Relaxed point defects in Zn3I2O9 (R3)

Each is one defect in a periodic cell, named by the atoms that it adds and removes. Nearby atoms may have rearranged, and its site needn't be the most stable one. Unless it was free, the lattice is the bulk crystal's, which may come from another functional.

O in place of one Zn atom (I16O73Zn23, charge -3, atomic moments summing to 0.9 μB), loosely relaxed in r2SCAN+rVV10:
112
Lattice="-10.4578 0 0 -5.2289 -9.0567 0 -5.2289 -3.0189 14.6059" pbc="T T T"
Zn -10.44 -6.034 0.548
Zn -5.22 -6.039 0.549
Zn -2.608 -1.562 0.531
Zn -7.79 -1.507 0.524
O -8.614 -8.857 1.019
O -13.83 -8.811 1.029
O -13.762 -6.216 1.049
O -8.934 -3.062 1.011
O -11.558 -7.605 1.078
O -6.329 -7.639 1.055
O -8.514 -6.259 1.056
O -11.241 -4.279 1.084
O -6.012 -4.29 1.148
O -11.138 -1.698 1.075
O -5.887 -1.711 1.139
O -3.701 -3.117 1.188
Zn -15.644 -9.063 1.908
Zn -10.446 -9.054 2.026
Zn -7.826 -4.571 2.02
Zn -13.025 -4.546 2.108
I -7.834 -7.603 2.269
I -13.067 -7.538 2.276
I -10.397 -3.019 2.272
I -5.212 -3.032 2.378
O -9.525 -4.373 3.133
O -7.04 -9.014 3.186
O -12.273 -8.925 3.212
O -9.426 -7.67 3.162
O -14.69 -7.589 3.157
O -7.036 -6.234 3.205
O -12.341 -6.142 3.21
O -9.585 -1.61 3.18
O -4.418 -4.419 3.329
O -11.966 -3.032 3.255
O -6.828 -3.049 3.292
O -4.432 -1.615 3.295
Zn -7.771 -1.746 4.724
Zn -2.842 -1.466 4.699
Zn -5.157 -5.681 4.911
I -15.687 -9.014 5.109
O -10.267 -5.706 5.268
I -10.654 -8.522 5.439
I -8.278 -4.948 5.433
I -12.548 -4.592 5.517
O -11.388 -10.197 5.682
O -8.926 -9.038 5.724
O -13.843 -5.875 5.707
O -8.739 -3.191 5.677
O -3.213 -3.127 5.7
O -16.832 -10.199 5.889
O -14.098 -9.426 5.896
O -16.141 -7.446 5.921
O -6.444 -4.65 5.886
O -10.964 -7.802 7.033
O -8.746 -5.562 7.052
O -11.975 -4.694 7.192
I -5.253 -3.037 7.963
I -13.137 -7.619 8.215
I -7.783 -7.54 8.182
I -10.516 -2.964 8.215
O -9.593 -10.742 8.775
O -14.975 -4.482 8.766
O -6.858 -2.95 8.789
O -14.786 -10.678 8.958
O -12.44 -9.098 8.97
O -17.538 -9.012 8.971
O -14.764 -7.497 9.001
O -6.867 -6.209 8.973
O -9.307 -7.473 9.146
O -12.093 -2.794 9.06
O -12.295 -6.376 9.211
O -9.822 -4.325 9.175
Zn -10.465 -6.055 9.802
Zn -13.068 -10.68 9.942
Zn -18.426 -10.499 9.933
Zn -15.631 -5.986 9.946
O -11.268 -10.466 11.262
O -16.51 -10.437 11.29
O -14.06 -9.09 11.297
O -8.83 -9.13 11.305
O -11.229 -7.673 11.284
O -16.463 -7.637 11.307
O -13.957 -5.905 11.313
O -8.645 -5.914 11.283
O -11.479 -4.566 11.274
O -6.214 -4.545 11.257
O -13.884 -3.123 11.253
O -8.595 -3.098 11.299
I -15.679 -9.061 12.178
I -10.462 -9.08 12.18
Zn -7.832 -7.557 12.211
Zn -13.066 -7.549 12.182
I -13.083 -4.515 12.164
I -7.82 -4.537 12.171
Zn -10.457 -3.022 12.177
Zn -5.224 -3.022 12.234
O -15.017 -10.414 13.407
O -9.78 -10.409 13.41
O -17.179 -8.965 13.415
O -11.951 -8.994 13.412
O -14.845 -7.816 13.419
O -9.631 -7.807 13.406
O -12.397 -5.869 13.399
O -7.141 -5.863 13.417
O -9.334 -4.461 13.399
O -14.571 -4.423 13.401
O -12.248 -3.269 13.392
O -7 -3.281 13.392
Zn -18.29 -10.551 13.815
Zn -13.091 -10.587 13.809
Zn -15.648 -6.05 13.799
Zn -10.463 -6.049 13.767

O in place of one I atom (I15O73Zn24, charge +1), loosely relaxed in r2SCAN+rVV10:
112
Lattice="-10.4578 0 0 -5.2289 -9.0567 0 -5.2289 -3.0189 14.6059" pbc="T T T"
Zn -5.227 -6.034 0.527
Zn -7.834 -1.507 0.526
Zn -2.61 -1.516 0.527
Zn -10.45 -6.036 0.572
O -6.03 -4.286 1.146
O -3.727 -3.086 1.144
O -5.921 -1.686 1.144
O -13.869 -8.81 1.162
O -8.638 -8.814 1.154
O -11.573 -7.608 1.159
O -6.343 -7.612 1.166
O -13.766 -6.219 1.155
O -8.531 -6.219 1.161
O -11.255 -4.283 1.162
O -8.958 -3.079 1.154
O -11.147 -1.689 1.164
Zn -15.679 -9.054 1.993
Zn -10.454 -9.056 2.012
Zn -13.068 -4.524 2.013
Zn -7.835 -4.525 2.014
I -5.225 -3.018 2.346
I -13.065 -7.54 2.371
I -7.846 -7.55 2.372
I -10.448 -3.023 2.372
O -7.085 -8.959 3.323
O -12.292 -8.94 3.318
O -14.668 -7.498 3.319
O -9.457 -7.52 3.31
O -12.238 -6.159 3.31
O -7.021 -6.18 3.322
O -9.67 -4.431 3.312
O -4.453 -4.419 3.304
O -12.048 -2.991 3.32
O -6.827 -2.987 3.301
O -9.611 -1.657 3.32
O -4.397 -1.644 3.297
Zn -10.467 -6.041 4.742
Zn -5.201 -6.018 4.776
Zn -7.837 -1.548 4.769
Zn -2.649 -1.492 4.776
I -15.682 -9.058 5.2
I -10.482 -9.078 5.256
I -13.077 -4.493 5.253
I -7.815 -4.542 5.254
O -14.076 -9.334 5.995
O -11.084 -7.531 5.991
O -5.792 -7.53 5.994
O -14.076 -5.787 6.042
O -8.86 -5.835 5.985
O -11.44 -4.755 5.994
O -6.208 -4.797 6.044
O -8.437 -3.03 6.043
O -3.208 -2.973 6.037
O -11.495 -1.255 5.991
O -6.275 -1.296 6.034
O -8.866 -9.298 6.054
I -7.849 -7.567 8.116
I -13.082 -7.536 8.119
I -10.436 -3.014 8.122
O -4.606 -4.192 8.761
O -6.552 -2.988 8.765
O -5.23 -3.026 8.762
O -4.538 -1.904 8.755
O -14.653 -10.773 8.879
O -17.688 -9.088 8.882
O -9.479 -7.461 8.884
O -14.71 -7.313 8.881
O -12.184 -6.173 8.892
O -9.711 -4.475 8.895
O -12.402 -8.958 9.002
O -6.963 -6.262 8.995
O -12.009 -2.885 9
Zn -10.456 -6.037 9.877
Zn -18.175 -10.578 10.065
Zn -13.119 -10.449 10.064
Zn -15.765 -6.143 10.052
O -11.285 -10.471 11.237
O -6.211 -4.548 11.238
O -13.883 -3.103 11.235
O -16.476 -10.448 11.302
O -8.848 -9.12 11.251
O -14.084 -9.047 11.301
O -16.498 -7.672 11.3
O -11.242 -7.649 11.271
O -13.929 -5.892 11.252
O -8.672 -5.917 11.274
O -11.459 -4.554 11.271
O -8.595 -3.102 11.253
I -15.686 -9.054 12.226
I -10.465 -9.07 12.154
Zn -7.86 -7.554 12.233
Zn -13.068 -7.534 12.225
I -13.078 -4.515 12.151
I -7.835 -4.532 12.154
Zn -10.448 -3.026 12.227
Zn -5.236 -3.025 12.291
O -14.997 -10.393 13.444
O -9.79 -10.403 13.412
O -17.189 -8.978 13.444
O -11.955 -8.994 13.404
O -14.872 -7.788 13.442
O -9.634 -7.814 13.4
O -12.411 -5.865 13.4
O -7.153 -5.859 13.406
O -14.569 -4.431 13.411
O -9.336 -4.436 13.4
O -12.269 -3.26 13.401
O -7.014 -3.283 13.412
Zn -10.465 -6.038 13.744
Zn -18.31 -10.558 13.846
Zn -13.063 -10.58 13.845
Zn -15.683 -6.023 13.843

O in place of one I atom (I15O73Zn24, charge -1), loosely relaxed in r2SCAN+rVV10:
112
Lattice="-10.4578 0 0 -5.2289 -9.0567 0 -5.2289 -3.0189 14.6059" pbc="T T T"
Zn -2.372 -1.519 0.445
Zn -8.06 -1.344 0.531
Zn -10.708 -5.984 0.615
Zn -5.082 -6.294 0.675
O -6.289 -1.761 0.793
O -3.711 -2.712 1.072
O -6.015 -4.593 1.202
O -9.094 -3.046 1.205
O -8.693 -8.913 1.326
O -6.405 -7.713 1.25
O -8.695 -6.331 1.271
O -11.449 -4.279 1.392
O -13.881 -8.752 1.474
O -11.481 -7.549 1.508
O -13.747 -6.113 1.477
O -11.184 -1.612 1.469
Zn -7.949 -4.547 1.583
Zn -4.903 -1.275 1.859
Zn -2.982 -4.186 1.955
Zn -15.664 -9.031 2.317
I -7.905 -7.655 2.458
I -12.971 -7.478 2.55
O -5.669 -3.926 2.486
I -10.493 -3.051 2.46
O -6.846 -3.365 2.95
O -7.051 -6.324 3.414
O -9.684 -4.451 3.373
O -7.051 -8.99 3.468
O -9.624 -1.719 3.5
O -12.213 -8.938 3.649
O -9.453 -7.572 3.636
O -14.587 -7.534 3.574
O -12.077 -3.034 3.603
O -12.173 -6.152 3.694
O -4.449 -1.224 3.721
O -3.854 -4.584 3.781
Zn -5.085 -6.076 4.746
Zn -10.302 -5.988 4.714
Zn -2.573 -1.509 4.764
Zn -7.92 -1.367 4.798
I -10.361 -9.054 4.954
I -13.024 -4.591 5.124
I -7.723 -4.513 5.061
I -15.72 -9.036 5.428
O -10.992 -7.569 5.772
O -11.361 -4.7 5.843
O -6.092 -4.74 5.84
O -6.176 -1.217 5.77
O -8.851 -9.216 5.911
O -13.587 -3.071 5.907
O -8.244 -2.984 5.904
O -8.749 -5.696 6.001
O -5.774 -7.454 6.14
O -13.892 -5.853 6.051
O -16.802 -10.235 6.243
O -14.12 -9.344 6.236
I -5.259 -2.927 8.004
I -12.952 -7.59 8.091
I -7.856 -7.522 8.126
I -10.386 -3.008 8.065
O -12.058 -2.921 8.747
O -9.578 -10.641 8.804
O -14.627 -7.467 8.764
O -14.914 -4.356 8.765
O -12.331 -9.056 8.936
O -9.46 -7.395 8.936
O -6.916 -6.168 8.877
O -9.731 -4.476 8.876
O -6.824 -2.892 8.895
O -14.821 -10.727 8.976
O -17.593 -8.923 9.019
O -12.178 -6.241 9.009
Zn -15.576 -5.98 9.633
Zn -18.301 -10.622 9.728
Zn -13.075 -10.579 9.965
Zn -10.444 -5.988 9.982
O -11.552 -4.461 11.097
O -11.244 -7.683 11.237
O -8.644 -5.887 11.176
O -14.132 -5.818 11.245
O -8.615 -3.05 11.22
O -16.606 -10.374 11.349
O -14.124 -9.031 11.261
O -6.227 -4.512 11.336
O -13.903 -3.005 11.278
O -11.297 -10.411 11.379
O -16.467 -7.56 11.394
O -8.835 -9.144 11.462
Zn -13.086 -7.511 12.104
I -13.081 -4.491 12.119
I -7.916 -4.491 12.141
Zn -10.478 -3.007 12.205
I -15.683 -9.023 12.252
I -10.524 -8.995 12.296
Zn -7.922 -7.48 12.265
Zn -5.282 -2.968 12.289
Zn -18.349 -10.51 12.887
Zn -15.69 -6.003 12.859
O -12.425 -5.913 13.156
O -9.438 -4.425 13.247
O -12.289 -3.204 13.283
O -15.013 -10.395 13.416
O -9.697 -7.706 13.447
O -7.172 -5.828 13.35
O -14.572 -4.397 13.41
O -17.184 -8.974 13.492
O -12.046 -8.922 13.467
O -14.88 -7.771 13.464
O -7.101 -3.252 13.469
O -9.821 -10.334 13.555
Zn -13.115 -10.537 13.91
Zn -10.513 -5.979 14.25

O in place of one I atom (I15O73Zn24, charge -3), loosely relaxed in r2SCAN+rVV10:
112
Lattice="-10.4578 0 0 -5.2289 -9.0567 0 -5.2289 -3.0189 14.6059" pbc="T T T"
Zn -10.464 -8.969 0.448
Zn -12.997 -4.661 0.56
Zn -8.008 -4.531 0.715
Zn -7.872 -1.354 0.746
Zn -5.215 -6.073 0.777
Zn -2.593 -1.56 0.88
O -3.754 -3.166 1.15
O -5.897 -1.701 1.111
O -6.339 -7.628 1.232
O -8.567 -6.326 1.212
O -6.1 -4.281 1.203
O -11.174 -4.2 1.214
O -8.612 -8.872 1.312
O -13.922 -8.763 1.32
O -11.579 -7.541 1.268
O -11.131 -1.636 1.278
O -8.909 -2.93 1.385
O -13.853 -6.151 1.471
Zn -15.673 -9.013 2.209
I -13.014 -7.534 2.478
I -7.841 -7.525 2.477
I -10.478 -3 2.504
I -5.241 -3.017 2.45
O -4.237 -1.767 3.329
O -7.033 -8.953 3.399
O -6.883 -6.267 3.42
O -4.668 -4.448 3.425
O -12.054 -2.834 3.445
O -6.785 -2.75 3.386
O -12.399 -8.986 3.459
O -14.647 -7.539 3.481
O -9.315 -7.392 3.54
O -9.817 -4.372 3.509
O -9.672 -1.603 3.473
O -12.158 -6.317 3.556
Zn -5.241 -6.095 4.682
Zn -10.429 -6.02 4.733
Zn -2.544 -1.546 4.73
Zn -7.837 -1.401 4.694
I -10.392 -9.06 5.045
I -7.795 -4.469 5.034
I -13.086 -4.564 5.054
I -15.688 -9.051 5.398
O -11.416 -10.272 5.939
O -8.797 -9.333 5.891
O -14.093 -5.817 5.908
O -8.828 -5.652 5.949
O -6.233 -4.755 5.924
O -3.198 -3.066 5.925
O -8.358 -2.951 5.866
O -10.9 -7.577 5.966
O -11.522 -4.797 5.957
O -14.083 -9.322 6.206
O -5.826 -7.521 6.169
O -11.47 -1.281 6.183
I -5.116 -3.022 7.931
I -13.001 -7.565 8.113
I -10.308 -3.081 8.131
I -7.856 -7.462 8.154
O -12.004 -2.977 8.723
O -6.74 -2.997 8.741
O -14.65 -7.4 8.844
O -14.853 -4.448 8.778
O -9.511 -10.758 8.852
O -9.734 -4.581 8.941
O -12.419 -9.039 8.988
O -17.578 -8.909 8.961
O -9.429 -7.395 9.035
O -12.135 -6.256 8.995
O -6.91 -6.173 8.999
O -14.782 -10.893 9.247
Zn -18.229 -10.638 9.765
Zn -12.867 -10.761 9.878
Zn -15.56 -5.914 9.864
Zn -10.483 -6.053 10.107
O -14.417 -8.815 11.196
O -16.282 -7.551 11.229
O -17.089 -10.568 11.348
O -11.353 -10.475 11.316
O -13.862 -5.875 11.32
O -8.572 -3.218 11.336
O -8.984 -9.033 11.354
O -11.386 -7.674 11.393
O -8.659 -6 11.447
O -6.241 -4.612 11.377
O -11.417 -4.502 11.382
O -13.885 -3.157 11.387
O -15.674 -8.738 11.587
Zn -10.394 -2.64 11.853
Zn -7.717 -7.664 12.109
I -10.573 -9.083 12.299
Zn -13.216 -7.541 12.327
I -13.031 -4.53 12.304
Zn -5.25 -3.069 12.345
I -7.833 -4.593 12.353
Zn -18.217 -10.464 13.019
O -9.81 -10.439 13.421
O -12.121 -9.079 13.452
O -12.364 -5.906 13.474
O -7.096 -5.943 13.533
O -14.542 -4.472 13.52
O -6.983 -3.326 13.514
O -15.054 -10.796 13.596
O -9.826 -7.881 13.608
O -9.274 -4.51 13.594
O -12.294 -3.275 13.568
O -17.543 -8.729 13.654
O -14.529 -7.642 13.788
Zn -13.152 -10.69 13.998
Zn -15.627 -6.048 14.015
Zn -10.453 -6.041 13.983
Zn -15.745 -9.116 14.361

O in place of one I atom (I15O73Zn24, charge -5), loosely relaxed in r2SCAN+rVV10:
112
Lattice="-10.4578 0 0 -5.2289 -9.0567 0 -5.2289 -3.0189 14.6059" pbc="T T T"
Zn -10.474 -8.941 0.43
Zn -12.898 -4.685 0.481
Zn -8.132 -4.52 0.701
Zn -7.931 -1.408 0.738
Zn -5.235 -6.028 0.863
Zn -2.566 -1.618 0.872
O -8.501 -6.358 1.191
O -6.156 -4.263 1.232
O -3.778 -3.198 1.179
O -5.913 -1.677 1.19
O -8.588 -8.897 1.317
O -11.604 -7.611 1.331
O -6.296 -7.639 1.304
O -13.942 -8.81 1.392
O -13.826 -6.172 1.426
O -11.226 -4.231 1.387
O -11.159 -1.607 1.424
O -8.892 -2.948 1.523
Zn -15.677 -9.03 2.297
I -13.028 -7.543 2.491
I -7.842 -7.53 2.485
I -10.504 -3.01 2.544
I -5.257 -3.014 2.465
O -4.688 -4.47 3.423
O -4.229 -1.795 3.371
O -7.066 -8.936 3.469
O -14.677 -7.506 3.49
O -9.341 -7.387 3.517
O -6.919 -6.264 3.464
O -6.764 -2.753 3.467
O -12.456 -8.955 3.571
O -12.198 -6.312 3.583
O -9.823 -4.355 3.612
O -12.032 -2.832 3.594
O -9.683 -1.618 3.57
Zn -5.267 -6.077 4.69
Zn -10.456 -6.006 4.705
Zn -7.883 -1.427 4.716
Zn -2.558 -1.534 4.766
I -10.424 -9.072 5.015
I -13.116 -4.545 5.067
I -7.818 -4.473 5.063
I -15.707 -9.033 5.44
O -11.442 -10.265 5.937
O -8.841 -9.335 5.893
O -10.911 -7.578 5.932
O -14.137 -5.791 5.928
O -8.366 -2.968 5.937
O -8.849 -5.675 5.963
O -11.57 -4.825 5.99
O -6.258 -4.759 5.957
O -3.225 -3.063 5.967
O -5.856 -7.498 6.19
O -16.73 -10.281 6.271
O -14.105 -9.306 6.253
I -12.951 -7.435 8.005
I -5.207 -2.988 8.032
I -7.941 -7.513 8.138
I -10.328 -3.075 8.157
O -12.285 -8.944 8.75
O -14.611 -7.405 8.727
O -12.024 -2.96 8.743
O -7.005 -6.136 8.845
O -9.457 -10.767 8.863
O -15.009 -4.443 8.886
O -6.79 -2.81 8.898
O -9.526 -7.342 8.974
O -12.156 -6.175 9.017
O -9.772 -4.585 8.957
O -17.673 -8.816 9.181
O -14.825 -10.899 9.298
Zn -15.662 -6.066 9.771
Zn -18.225 -10.68 9.912
Zn -12.954 -10.399 9.9
Zn -10.503 -6.041 10.177
O -14.037 -8.914 11.129
O -11.375 -10.411 11.329
O -9.006 -9.064 11.319
O -15.435 -8.82 11.261
O -16.077 -7.294 11.319
O -8.595 -3.348 11.311
O -13.792 -5.882 11.359
O -11.401 -4.498 11.425
O -13.913 -3.213 11.4
O -17.099 -10.568 11.458
O -11.295 -7.633 11.452
O -8.62 -6.092 11.5
O -6.232 -4.716 11.484
Zn -7.522 -7.819 11.722
Zn -10.378 -2.633 11.721
I -10.534 -9.078 12.349
Zn -13.153 -7.569 12.277
Zn -5.279 -3.071 12.309
I -7.872 -4.636 12.409
I -13.016 -4.531 12.351
Zn -18.226 -10.487 13.055
Zn -15.664 -6.165 13.154
O -9.784 -10.489 13.396
O -15.007 -10.879 13.532
Zn -15.697 -9.115 13.515
O -12.056 -9.081 13.524
O -17.556 -8.675 13.508
O -12.336 -5.879 13.547
O -14.558 -4.538 13.522
O -7.008 -3.293 13.482
O -9.309 -4.544 13.638
O -9.787 -7.929 13.681
O -14.512 -7.62 13.726
O -7.104 -5.869 13.68
O -12.341 -3.284 13.653
Zn -13.139 -10.671 14.036
Zn -10.444 -6.101 14.032

O in place of one I atom (I15O73Zn24, charge -7), loosely relaxed in r2SCAN+rVV10:
112
Lattice="-10.4578 0 0 -5.2289 -9.0567 0 -5.2289 -3.0189 14.6059" pbc="T T T"
Zn -10.449 -6.033 0.551
Zn -5.172 -5.954 0.649
Zn -7.81 -1.601 0.63
Zn -2.72 -1.505 0.641
O -13.844 -8.929 1.01
O -8.649 -8.772 1.014
O -11.274 -1.681 1.024
O -6.262 -7.515 1.059
O -13.738 -6.233 1.066
O -8.996 -3.104 1.067
O -3.735 -3.123 1.125
O -5.905 -1.674 1.083
O -11.534 -7.615 1.199
O -8.542 -6.177 1.209
O -11.28 -4.309 1.214
O -6.056 -4.266 1.157
Zn -15.69 -9.069 1.649
Zn -10.327 -9.116 1.972
Zn -13.16 -4.613 2.008
Zn -7.872 -4.41 2.024
I -12.948 -7.637 2.501
I -7.853 -7.418 2.509
I -10.572 -3.078 2.51
I -5.226 -3.023 2.544
O -11.941 -9.047 3.303
O -7.1 -5.883 3.334
O -12.295 -3.236 3.323
O -9.531 -7.34 3.395
O -12.105 -6.186 3.399
O -4.417 -4.706 3.374
O -9.78 -4.555 3.4
O -7.163 -2.939 3.393
O -4.071 -1.358 3.363
O -6.576 -9.367 3.655
O -9.377 -1.023 3.681
O -15.193 -7.591 3.772
Zn -10.48 -6.05 4.746
Zn -2.495 -1.578 4.726
Zn -5.362 -6.069 4.84
Zn -7.771 -1.411 4.782
I -15.635 -9.052 4.92
I -10.303 -9.08 5.251
I -13.162 -4.614 5.283
I -7.911 -4.428 5.282
O -11.146 -1.44 5.813
O -14.068 -8.999 5.903
O -6.081 -7.761 5.897
O -6.281 -4.752 6.017
O -3.2 -3.016 5.979
O -6.154 -1.305 5.956
O -10.98 -7.587 6.09
O -8.902 -5.731 6.113
O -11.527 -4.825 6.085
O -8.757 -9.372 6.173
O -14.203 -5.776 6.23
O -8.4 -2.922 6.185
I -7.887 -7.621 8.045
I -13.107 -7.483 8.044
I -10.385 -3.022 8.047
O -5.237 -3.022 8.385
O -14.604 -10.819 8.875
O -9.907 -10.831 8.875
O -17.76 -9.126 8.876
O -12.441 -8.934 8.893
O -9.489 -7.444 8.869
O -14.703 -7.242 8.874
O -6.969 -6.319 8.899
O -12.155 -6.183 8.868
O -9.733 -4.499 8.866
O -14.894 -4.134 8.878
O -6.599 -3.157 8.87
O -11.971 -2.878 8.9
Zn -18.571 -10.771 9.712
Zn -12.771 -10.694 9.718
Zn -15.733 -5.723 9.709
Zn -10.46 -6.042 9.956
O -11.339 -10.431 11.245
O -8.937 -9.066 11.226
O -8.672 -5.95 11.247
O -13.853 -5.848 11.213
O -6.218 -4.603 11.232
O -11.434 -4.532 11.247
O -8.598 -3.193 11.21
O -13.836 -3.081 11.234
O -16.43 -10.463 11.263
O -14.107 -8.984 11.266
O -16.547 -7.711 11.266
O -11.287 -7.635 11.255
I -15.695 -9.054 12.178
I -10.516 -9.046 12.18
Zn -7.866 -7.604 12.23
Zn -13.123 -7.505 12.229
I -7.829 -4.575 12.165
I -13.045 -4.49 12.166
Zn -10.402 -2.997 12.22
Zn -5.235 -3.019 12.151
O -9.818 -10.413 13.334
O -14.579 -4.413 13.322
O -6.99 -3.288 13.319
O -12.222 -3.226 13.349
O -14.954 -10.36 13.429
O -17.199 -9.04 13.433
O -12.02 -8.966 13.372
O -14.933 -7.759 13.436
O -9.686 -7.795 13.404
O -7.156 -5.919 13.359
O -12.389 -5.843 13.388
O -9.327 -4.466 13.383
Zn -18.378 -10.591 14.035
Zn -13.019 -10.618 14.032
Zn -15.684 -5.963 14.032
Zn -10.466 -6.018 14.083

O in place of one I atom (I15O73Zn24, charge -2, atomic moments summing to 0.9 μB), loosely relaxed in r2SCAN+rVV10:
112
Lattice="-10.4578 0 0 -5.2289 -9.0567 0 -5.2289 -3.0189 14.6059" pbc="T T T"
Zn -2.42 -1.525 0.493
Zn -5.183 -6.398 0.646
Zn -10.818 -5.854 0.586
Zn -8.163 -1.379 0.606
O -6.354 -1.778 0.915
O -6.146 -4.691 1.048
O -6.63 -7.711 1.134
O -8.892 -6.405 1.109
O -3.794 -2.734 1.077
O -9.117 -3.079 1.208
O -8.834 -9.02 1.344
O -11.647 -7.471 1.263
O -14.036 -8.733 1.39
O -13.874 -6.054 1.453
O -11.511 -4.193 1.467
O -11.216 -1.57 1.536
Zn -8.074 -4.674 1.7
Zn -3.04 -4.166 2.041
Zn -4.942 -1.376 2.065
Zn -15.826 -8.91 2.326
O -5.661 -4.186 2.341
I -8.126 -7.659 2.4
I -13.07 -7.464 2.43
I -10.474 -3 2.528
O -6.607 -3.302 2.765
O -7.384 -6.154 3.177
O -9.613 -4.431 3.352
O -7.153 -8.838 3.465
O -14.985 -7.433 3.48
O -9.529 -1.705 3.489
O -9.625 -7.632 3.555
O -11.88 -9.393 3.792
O -12.058 -5.744 3.826
O -11.953 -2.929 3.757
O -3.771 -4.431 3.875
O -4.3 -1.378 3.881
Zn -10.306 -6.081 4.804
Zn -4.913 -6.006 4.793
I -10.419 -9.217 5.02
I -7.666 -4.492 5.036
Zn -2.547 -1.493 4.958
Zn -7.818 -1.406 5.033
I -12.832 -4.584 5.121
I -15.726 -8.969 5.353
O -11.074 -7.679 5.738
O -6.053 -4.739 5.835
O -8.847 -9.127 5.939
O -8.631 -5.774 5.869
O -13.758 -5.84 6.035
O -11.235 -4.67 5.995
O -13.415 -3.111 6.018
O -8.283 -3.055 5.976
O -14.095 -9.219 6.14
O -5.742 -7.411 6.124
O -6.049 -1.345 6.088
O -16.735 -10.139 6.317
I -10.374 -2.976 8.049
I -5.116 -3.014 8.035
I -12.938 -7.569 8.073
I -7.823 -7.49 8.062
O -14.614 -7.463 8.747
O -9.499 -10.68 8.826
O -6.9 -6.12 8.81
O -9.72 -4.468 8.826
O -12.01 -2.883 8.81
O -6.734 -2.906 8.823
O -12.314 -9.038 8.912
O -9.434 -7.369 8.866
O -14.749 -10.738 8.98
O -17.55 -8.85 9.001
O -12.177 -6.235 9.026
O -14.855 -4.398 8.952
Zn -18.234 -10.532 9.746
Zn -15.601 -6.053 9.692
Zn -12.977 -10.614 9.906
Zn -10.418 -5.977 9.93
O -11.548 -4.466 11.109
O -14.129 -8.981 11.197
O -11.225 -7.685 11.175
O -8.622 -5.892 11.164
O -8.58 -3.088 11.18
O -11.277 -10.428 11.327
O -16.631 -10.349 11.275
O -14.094 -5.83 11.306
O -8.825 -9.164 11.425
O -16.454 -7.52 11.354
O -6.209 -4.539 11.374
O -13.88 -3.006 11.354
Zn -13.059 -7.501 12.067
Zn -10.462 -2.998 12.112
I -15.678 -9.015 12.189
I -10.518 -8.995 12.242
Zn -7.924 -7.487 12.246
I -13.053 -4.495 12.17
I -7.914 -4.502 12.159
Zn -5.281 -2.974 12.284
Zn -18.341 -10.533 12.917
Zn -15.692 -6 12.886
O -12.369 -5.922 13.191
O -9.461 -4.434 13.226
O -15.008 -10.433 13.259
O -12.24 -3.22 13.327
O -17.202 -8.955 13.414
O -12.063 -8.921 13.368
O -9.698 -7.706 13.384
O -7.187 -5.837 13.381
O -9.838 -10.341 13.521
O -14.911 -7.789 13.45
O -14.551 -4.419 13.453
O -7.128 -3.256 13.47
Zn -13.149 -10.506 13.911
Zn -10.522 -5.975 14.256

O in place of one I atom (I15O73Zn24, charge -4, atomic moments summing to 0.9 μB), loosely relaxed in r2SCAN+rVV10:
112
Lattice="-10.4578 0 0 -5.2289 -9.0567 0 -5.2289 -3.0189 14.6059" pbc="T T T"
Zn -10.47 -8.993 0.43
Zn -13.007 -4.632 0.466
Zn -7.999 -4.527 0.667
Zn -5.212 -6.055 0.822
Zn -7.891 -1.363 0.752
Zn -2.583 -1.577 0.885
O -8.554 -6.323 1.225
O -6.115 -4.277 1.247
O -11.201 -4.175 1.246
O -3.768 -3.168 1.183
O -5.907 -1.691 1.165
O -8.6 -8.877 1.316
O -13.922 -8.758 1.342
O -6.324 -7.621 1.259
O -11.572 -7.547 1.273
O -11.128 -1.61 1.332
O -8.908 -2.941 1.419
O -13.826 -6.135 1.451
Zn -15.666 -9.001 2.245
I -13.007 -7.516 2.475
I -7.844 -7.521 2.481
I -10.482 -2.997 2.52
I -5.246 -3.009 2.47
O -7.041 -8.944 3.423
O -6.898 -6.268 3.449
O -4.675 -4.445 3.448
O -6.775 -2.741 3.436
O -4.235 -1.768 3.36
O -12.41 -8.957 3.49
O -14.647 -7.506 3.478
O -9.323 -7.394 3.543
O -9.825 -4.368 3.534
O -12.043 -2.824 3.492
O -9.665 -1.606 3.506
O -12.157 -6.299 3.56
Zn -5.257 -6.078 4.696
Zn -10.442 -6.011 4.726
Zn -2.551 -1.526 4.737
Zn -7.848 -1.395 4.711
I -10.404 -9.055 5.047
I -7.808 -4.461 5.047
I -13.098 -4.543 5.054
I -15.693 -9.033 5.41
O -8.813 -9.326 5.902
O -14.113 -5.787 5.916
O -6.252 -4.747 5.945
O -3.204 -3.051 5.937
O -8.368 -2.947 5.89
O -11.426 -10.259 5.952
O -10.905 -7.567 5.962
O -8.846 -5.644 5.957
O -11.543 -4.799 5.965
O -16.704 -10.317 6.197
O -14.088 -9.3 6.218
O -5.842 -7.507 6.179
I -5.148 -2.998 7.998
I -12.998 -7.448 8.054
I -10.322 -3.128 8.14
I -7.929 -7.477 8.15
O -12.013 -2.989 8.738
O -14.635 -7.315 8.803
O -6.767 -2.887 8.808
O -9.476 -10.754 8.878
O -12.38 -8.933 8.883
O -6.979 -6.163 8.947
O -14.941 -4.44 8.857
O -17.651 -8.886 9.021
O -9.504 -7.383 9.022
O -12.14 -6.16 8.971
O -9.753 -4.613 8.976
O -14.789 -10.923 9.224
Zn -18.206 -10.667 9.849
Zn -12.91 -10.561 9.87
Zn -15.657 -5.947 9.902
Zn -10.53 -6.073 10.165
O -15.544 -8.809 10.746
O -14.277 -9.079 11.202
O -16.039 -7.574 11.246
O -11.376 -10.438 11.31
O -9.007 -9.028 11.35
O -13.833 -5.889 11.345
O -8.601 -3.316 11.336
O -17.089 -10.533 11.419
O -11.384 -7.642 11.434
O -6.238 -4.685 11.416
O -11.41 -4.521 11.438
O -13.897 -3.203 11.417
O -8.599 -6.108 11.503
Zn -10.386 -2.605 11.819
Zn -7.509 -7.812 11.895
Zn -13.341 -7.611 12.246
I -10.579 -9.067 12.319
Zn -5.266 -3.08 12.314
I -13.033 -4.557 12.35
I -7.843 -4.646 12.379
Zn -18.232 -10.487 13.033
O -9.819 -10.456 13.404
O -12.138 -9.08 13.458
O -6.988 -3.325 13.487
O -15.038 -10.831 13.6
O -17.539 -8.718 13.602
O -12.377 -5.903 13.552
O -7.099 -5.912 13.643
O -14.56 -4.494 13.551
O -9.283 -4.546 13.624
O -12.318 -3.289 13.624
O -9.846 -7.91 13.673
O -14.546 -7.659 13.807
Zn -13.143 -10.698 13.989
Zn -15.633 -6.078 14.008
Zn -10.47 -6.065 13.982
Zn -15.747 -9.137 14.255
